Relaxed structures: Im-3m Li(110) on P63/mcm Zr5Al3C(10-10)

11 cells of Li(110) on 2 of Zr5Al3C(10-10), with [1-13] along [0001]; the film is strained by +1.8% and −2.5% in the plane and +0.6% along its normal. The learned potential PET-MAD placed the film on the substrate, for up to three pairs of terminations. DFT then relaxed up to 6 Å on each side of the interface, with the rest of the substrate held and the rest of the film rigid, and the same atoms of each slab alone.

The interface (Al24C8Li55Zr40), relaxed in r2SCAN+rVV10:
127
Lattice="5.6168 0 0 0 16.5938 0 0 0 38.4" pbc="T T F"
Al 1.403 2.499 6.907
Al 4.21 5.797 6.912
Al 1.403 10.796 6.907
Al 4.21 14.094 6.912
Zr 0.007 -0.001 7.409
Zr 2.806 0.001 7.405
Zr 0.007 8.296 7.409
Zr 2.806 8.298 7.405
Zr 4.216 3.215 8.229
Zr 1.41 5.079 8.229
Zr 4.216 11.512 8.229
Zr 1.41 13.376 8.229
Al 4.211 0.798 9.769
Zr 1.406 2.278 9.778
C 0.001 4.146 9.81
C 2.81 4.147 9.809
Zr 4.217 6.014 9.779
Al 1.407 7.496 9.772
Al 4.211 9.095 9.769
Zr 1.406 10.575 9.778
C 0.001 12.443 9.81
C 2.81 12.444 9.809
Zr 4.217 14.31 9.779
Al 1.407 15.793 9.772
Zr 4.214 3.213 11.402
Zr 1.407 5.08 11.403
Zr 4.214 11.51 11.402
Zr 1.407 13.377 11.403
Zr 0 0 12.171
Zr 2.808 0 12.171
Zr 0 8.297 12.171
Zr 2.808 8.297 12.171
Al 1.404 2.486 12.655
Al 4.213 5.811 12.655
Al 1.404 10.783 12.655
Al 4.213 14.107 12.655
Al 4.213 1.662 14.082
Al 1.404 6.635 14.082
Al 4.213 9.959 14.082
Al 1.404 14.932 14.082
Zr 0 4.148 14.566
Zr 2.808 4.148 14.566
Zr 0 12.445 14.566
Zr 2.808 12.445 14.566
Zr 1.418 0.936 15.329
Zr 4.232 15.661 15.33
Zr 4.2 7.37 15.355
Zr 1.389 9.229 15.356
C 0.022 -0.001 16.943
C 2.832 0.004 16.935
Zr 4.232 1.864 16.942
Al 1.422 3.34 16.948
Al 4.297 13.257 16.948
Zr 1.435 14.733 16.938
Al 4.186 4.962 16.966
Zr 1.388 6.436 16.962
C 2.782 8.3 16.976
C 5.593 8.299 16.974
Zr 4.191 10.162 16.962
Al 1.363 11.637 16.971
Zr 1.42 0.946 18.497
Zr 4.184 7.366 18.538
Zr 1.381 9.233 18.547
Zr 4.22 15.651 18.501
Zr 5.579 4.055 19.32
Zr 2.867 12.513 19.253
Zr 2.77 4.17 19.358
Zr 0.067 12.456 19.431
Al 4.147 1.616 19.807
Al 1.506 14.974 19.779
Al 1.262 6.607 19.859
Al 4.17 9.989 19.854
Li 2.797 8.117 21.514
Li 2.825 0.016 21.599
Li 0.693 1.878 21.631
Li 4.29 5.839 21.619
Li 0.017 8.488 21.591
Li 1.911 10.769 21.681
Li 5.2 15.009 21.684
Li 3.659 3.005 22.107
Li 1.316 5.011 22.118
Li 4.676 11.508 22.139
Li 2.368 13.674 22.054
Li 4.546 0.831 24.19
Li 0.116 6.964 24.243
Li 1.474 16.017 24.245
Li 5.21 3.916 24.343
Li 3.121 8.524 24.27
Li 0.445 9.936 24.33
Li 0.763 12.952 24.266
Li 2.022 2.432 24.381
Li 2.8 5.484 24.378
Li 3.967 14.482 24.391
Li 3.296 11.536 24.482
Li 3.084 0.063 26.79
Li 0.531 1.571 26.79
Li 3.594 3.08 26.79
Li 1.041 4.588 26.79
Li 4.105 6.097 26.79
Li 1.552 7.605 26.79
Li 4.615 9.114 26.79
Li 2.062 10.622 26.79
Li 5.126 12.131 26.79
Li 2.573 13.639 26.79
Li 0.02 15.148 26.79
Li 4.622 0.807 29.219
Li 2.069 2.316 29.219
Li 5.133 3.824 29.219
Li 2.58 5.333 29.219
Li 0.026 6.841 29.219
Li 3.09 8.35 29.219
Li 0.537 9.858 29.219
Li 3.601 11.367 29.219
Li 1.048 12.876 29.219
Li 4.111 14.384 29.219
Li 1.558 15.893 29.219
Li 3.087 0.057 31.593
Li 0.534 1.566 31.593
Li 3.598 3.074 31.593
Li 1.044 4.583 31.593
Li 4.108 6.091 31.593
Li 1.555 7.6 31.593
Li 4.619 9.108 31.593
Li 2.066 10.617 31.593
Li 5.129 12.126 31.593
Li 2.576 13.634 31.593
Li 0.023 15.143 31.593

The strained slab of Im-3m Li(110) alone (Li55), relaxed in r2SCAN+rVV10:
55
Lattice="5.6168 0 0 0 16.5938 0 0 0 23.04" pbc="T T F"
Li 0.647 1.44 6.725
Li 3.717 2.933 6.737
Li 1.169 4.44 6.73
Li 4.24 5.944 6.726
Li 1.691 7.449 6.712
Li 4.754 8.972 6.732
Li 2.19 10.472 6.733
Li 5.244 11.99 6.734
Li 2.687 13.501 6.728
Li 0.131 15.027 6.73
Li 3.193 16.521 6.731
Li 4.718 0.725 9.105
Li 2.154 2.229 9.11
Li 5.215 3.75 9.106
Li 2.661 5.255 9.102
Li 0.108 6.774 9.103
Li 3.181 8.259 9.094
Li 0.626 9.772 9.11
Li 3.693 11.281 9.112
Li 1.142 12.784 9.103
Li 4.206 14.295 9.107
Li 1.655 15.797 9.105
Li 3.129 0.056 11.525
Li 0.576 1.565 11.525
Li 3.64 3.073 11.525
Li 1.087 4.582 11.525
Li 4.15 6.09 11.525
Li 1.597 7.599 11.525
Li 4.661 9.107 11.525
Li 2.108 10.616 11.525
Li 5.172 12.124 11.525
Li 2.619 13.633 11.525
Li 0.066 15.141 11.525
Li 4.668 0.801 13.953
Li 2.114 2.309 13.953
Li 5.178 3.818 13.953
Li 2.625 5.326 13.953
Li 0.072 6.835 13.953
Li 3.136 8.343 13.953
Li 0.583 9.852 13.953
Li 3.646 11.36 13.953
Li 1.093 12.869 13.953
Li 4.157 14.377 13.953
Li 1.604 15.886 13.953
Li 3.132 0.051 16.328
Li 0.579 1.559 16.328
Li 3.643 3.068 16.328
Li 1.09 4.576 16.328
Li 4.154 6.085 16.328
Li 1.601 7.593 16.328
Li 4.664 9.102 16.328
Li 2.111 10.61 16.328
Li 5.175 12.119 16.328
Li 2.622 13.627 16.328
Li 0.069 15.136 16.328
